Relaxed structures from a DFT study of CH3C(N)CHO adsorbed on Cu(111)

They can include metastable forms and reference structures, such as a clean host or a free molecule. Learned potentials proposed many of the starting structures, and made any amorphous part.

A slab (C3Cu64H4NO), relaxed in rev-vdW-DF2 with the first 32 atoms held:
73
Lattice="10.2041 0 0 -5.102 8.837 0 0 0 25" pbc="T T F"
Cu 1.276 0.736 6
Cu 3.826 0.736 6
Cu 6.378 0.736 6
Cu 8.929 0.736 6
Cu 0 2.946 6
Cu 2.551 2.946 6
Cu 5.102 2.946 6
Cu 7.653 2.946 6
Cu -1.276 5.155 6
Cu 1.275 5.155 6
Cu 3.826 5.155 6
Cu 6.378 5.155 6
Cu -2.551 7.364 6
Cu 0 7.364 6
Cu 2.551 7.364 6
Cu 5.102 7.364 6
Cu 0 0 8.083
Cu 2.551 0 8.083
Cu 5.102 0 8.083
Cu 7.653 0 8.083
Cu -1.276 2.209 8.083
Cu 1.275 2.209 8.083
Cu 3.826 2.209 8.083
Cu 6.378 2.209 8.083
Cu -2.551 4.418 8.083
Cu 0 4.418 8.083
Cu 2.551 4.418 8.083
Cu 5.102 4.418 8.083
Cu -3.827 6.628 8.083
Cu -1.276 6.628 8.083
Cu 1.276 6.628 8.083
Cu 3.826 6.628 8.083
Cu -0.028 1.497 10.148
Cu 2.523 1.489 10.143
Cu 5.074 1.49 10.148
Cu -1.308 3.696 10.129
Cu 3.803 3.702 10.136
Cu 5.07 5.906 10.134
Cu -3.861 8.113 10.135
Cu -1.303 8.12 10.143
Cu 1.25 8.117 10.14
Cu 3.795 8.113 10.13
Cu 7.623 1.508 10.178
Cu 1.24 3.716 10.179
Cu 6.373 3.689 10.176
Cu -2.565 5.903 10.15
Cu -0.018 5.901 10.182
Cu 2.492 5.893 10.187
Cu 1.251 0.741 12.2
Cu 8.891 0.707 12.19
Cu 3.788 0.76 12.221
Cu 6.327 0.753 12.206
Cu -0.009 2.913 12.199
Cu 2.541 2.949 12.187
Cu 5.06 2.963 12.208
Cu -1.319 5.242 12.219
Cu 3.803 5.169 12.197
Cu 6.307 5.199 12.19
Cu -2.595 7.4 12.198
Cu -0.038 7.427 12.19
Cu 2.52 7.399 12.192
Cu 5.065 7.384 12.203
Cu 7.576 2.918 12.355
Cu 1.255 5.196 12.373
N -1.278 3.753 13.463
O 1.07 5.098 14.386
C -0.929 3.79 14.742
C 0.252 4.511 15.146
H 8.447 1.983 15.542
H 7.417 3.41 15.745
C -1.741 3.062 15.771
H 0.467 4.538 16.23
H -1.342 3.201 16.785

A slab (C3Cu64H4NO), relaxed in rev-vdW-DF2 with the first 32 atoms held:
73
Lattice="10.2041 0 0 -5.102 8.837 0 0 0 25" pbc="T T F"
Cu 1.276 0.736 6
Cu 3.826 0.736 6
Cu 6.378 0.736 6
Cu 8.929 0.736 6
Cu 0 2.946 6
Cu 2.551 2.946 6
Cu 5.102 2.946 6
Cu 7.653 2.946 6
Cu -1.276 5.155 6
Cu 1.275 5.155 6
Cu 3.826 5.155 6
Cu 6.378 5.155 6
Cu -2.551 7.364 6
Cu 0 7.364 6
Cu 2.551 7.364 6
Cu 5.102 7.364 6
Cu 0 0 8.083
Cu 2.551 0 8.083
Cu 5.102 0 8.083
Cu 7.653 0 8.083
Cu -1.276 2.209 8.083
Cu 1.275 2.209 8.083
Cu 3.826 2.209 8.083
Cu 6.378 2.209 8.083
Cu -2.551 4.418 8.083
Cu 0 4.418 8.083
Cu 2.551 4.418 8.083
Cu 5.102 4.418 8.083
Cu -3.827 6.628 8.083
Cu -1.276 6.628 8.083
Cu 1.276 6.628 8.083
Cu 3.826 6.628 8.083
Cu 2.522 1.49 10.14
Cu 5.074 1.488 10.139
Cu 3.797 3.706 10.135
Cu 6.356 3.692 10.149
Cu 2.526 5.909 10.129
Cu 5.071 5.913 10.133
Cu -3.858 8.111 10.138
Cu -1.305 8.115 10.149
Cu 1.25 8.11 10.14
Cu -0.035 1.49 10.15
Cu 7.637 1.486 10.156
Cu -1.302 3.71 10.163
Cu 1.238 3.696 10.156
Cu -2.556 5.892 10.185
Cu -0.045 5.895 10.189
Cu 3.795 8.145 10.186
Cu 1.273 0.737 12.18
Cu 6.309 0.73 12.181
Cu 3.792 0.76 12.213
Cu 0.035 3.01 12.211
Cu 2.535 2.965 12.198
Cu 5.044 2.968 12.199
Cu 7.544 2.979 12.207
Cu 1.285 5.195 12.193
Cu 3.795 5.178 12.211
Cu 6.311 5.187 12.19
Cu -2.591 7.394 12.202
Cu -0.031 7.4 12.201
Cu 2.512 7.368 12.202
Cu 5.074 7.375 12.206
Cu 8.878 0.683 12.34
Cu -1.295 5.194 12.366
N -1.268 2.271 13.435
O -1.265 4.974 14.384
C -1.472 2.589 14.708
C -1.419 3.968 15.127
H 7.483 1.004 15.431
H 9.212 0.76 15.722
C 8.416 1.522 15.713
H -1.539 4.157 16.211
H 8.299 1.931 16.726

A slab (C3Cu64H4NO), relaxed in rev-vdW-DF2 with the first 32 atoms held:
73
Lattice="10.2041 0 0 -5.102 8.837 0 0 0 25" pbc="T T F"
Cu 1.276 0.736 6
Cu 3.826 0.736 6
Cu 6.378 0.736 6
Cu 8.929 0.736 6
Cu 0 2.946 6
Cu 2.551 2.946 6
Cu 5.102 2.946 6
Cu 7.653 2.946 6
Cu -1.276 5.155 6
Cu 1.275 5.155 6
Cu 3.826 5.155 6
Cu 6.378 5.155 6
Cu -2.551 7.364 6
Cu 0 7.364 6
Cu 2.551 7.364 6
Cu 5.102 7.364 6
Cu 0 0 8.083
Cu 2.551 0 8.083
Cu 5.102 0 8.083
Cu 7.653 0 8.083
Cu -1.276 2.209 8.083
Cu 1.275 2.209 8.083
Cu 3.826 2.209 8.083
Cu 6.378 2.209 8.083
Cu -2.551 4.418 8.083
Cu 0 4.418 8.083
Cu 2.551 4.418 8.083
Cu 5.102 4.418 8.083
Cu -3.827 6.628 8.083
Cu -1.276 6.628 8.083
Cu 1.276 6.628 8.083
Cu 3.826 6.628 8.083
Cu -0.029 1.488 10.139
Cu 7.623 1.49 10.14
Cu -1.306 3.706 10.135
Cu 1.253 3.693 10.148
Cu -2.576 5.909 10.129
Cu -0.031 5.913 10.133
Cu -3.852 8.109 10.14
Cu 1.244 8.112 10.138
Cu 3.796 8.115 10.149
Cu 2.535 1.486 10.156
Cu 5.066 1.49 10.15
Cu 3.8 3.71 10.163
Cu 6.339 3.696 10.158
Cu 2.545 5.892 10.184
Cu 5.056 5.895 10.189
Cu -1.308 8.145 10.185
Cu 1.205 0.73 12.181
Cu 6.375 0.738 12.181
Cu 8.893 0.76 12.213
Cu -0.06 2.968 12.198
Cu 2.44 2.978 12.205
Cu 5.136 3.012 12.214
Cu 7.636 2.966 12.198
Cu -1.308 5.178 12.211
Cu 1.208 5.187 12.189
Cu 6.387 5.195 12.193
Cu -2.59 7.368 12.202
Cu -0.028 7.375 12.206
Cu 2.511 7.394 12.202
Cu 5.07 7.4 12.2
Cu 3.774 0.683 12.337
Cu 3.807 5.195 12.364
N 3.835 2.27 13.434
O 3.83 4.974 14.383
C 3.595 2.59 14.7
C 3.652 3.969 15.122
H 2.302 1.022 15.377
H 4.016 0.756 15.732
C 3.23 1.528 15.694
H 3.509 4.158 16.203
H 3.081 1.939 16.701

A slab (C3Cu64H4NO), relaxed in rev-vdW-DF2 with the first 32 atoms held:
73
Lattice="10.2041 0 0 -5.102 8.837 0 0 0 25" pbc="T T F"
Cu 1.276 0.736 6
Cu 3.826 0.736 6
Cu 6.378 0.736 6
Cu 8.929 0.736 6
Cu 0 2.946 6
Cu 2.551 2.946 6
Cu 5.102 2.946 6
Cu 7.653 2.946 6
Cu -1.276 5.155 6
Cu 1.275 5.155 6
Cu 3.826 5.155 6
Cu 6.378 5.155 6
Cu -2.551 7.364 6
Cu 0 7.364 6
Cu 2.551 7.364 6
Cu 5.102 7.364 6
Cu 0 0 8.083
Cu 2.551 0 8.083
Cu 5.102 0 8.083
Cu 7.653 0 8.083
Cu -1.276 2.209 8.083
Cu 1.275 2.209 8.083
Cu 3.826 2.209 8.083
Cu 6.378 2.209 8.083
Cu -2.551 4.418 8.083
Cu 0 4.418 8.083
Cu 2.551 4.418 8.083
Cu 5.102 4.418 8.083
Cu -3.827 6.628 8.083
Cu -1.276 6.628 8.083
Cu 1.276 6.628 8.083
Cu 3.826 6.628 8.083
Cu 7.623 1.493 10.139
Cu -1.309 3.696 10.138
Cu 1.245 3.698 10.146
Cu 3.8 3.699 10.149
Cu 6.353 3.694 10.134
Cu -0.034 5.907 10.143
Cu 5.077 5.906 10.145
Cu 1.245 8.121 10.145
Cu 3.795 8.119 10.141
Cu -0.014 1.481 10.169
Cu 2.523 1.486 10.152
Cu 5.053 1.484 10.175
Cu -2.586 5.927 10.176
Cu 2.52 5.91 10.152
Cu -3.846 8.121 10.164
Cu -1.311 8.122 10.161
Cu 6.357 0.757 12.204
Cu 8.882 0.759 12.208
Cu -0.046 2.976 12.208
Cu 2.52 3.011 12.191
Cu 5.081 2.988 12.203
Cu 7.617 2.963 12.211
Cu 6.329 5.147 12.202
Cu -1.302 5.153 12.203
Cu 1.238 5.175 12.216
Cu 3.787 5.181 12.217
Cu 0 7.365 12.185
Cu 2.516 7.388 12.216
Cu 5.031 7.363 12.18
Cu 1.206 0.787 12.259
Cu 3.834 0.824 12.269
Cu -2.607 7.29 12.287
N -2.485 8.773 13.505
H 2.911 2.228 14.58
C 2.321 0.119 14.76
H -4.231 7.441 15.165
C 2.539 1.48 15.342
C -3.331 7.875 15.633
H -2.594 7.061 15.726
O 2.337 1.773 16.501
H -3.575 8.263 16.629
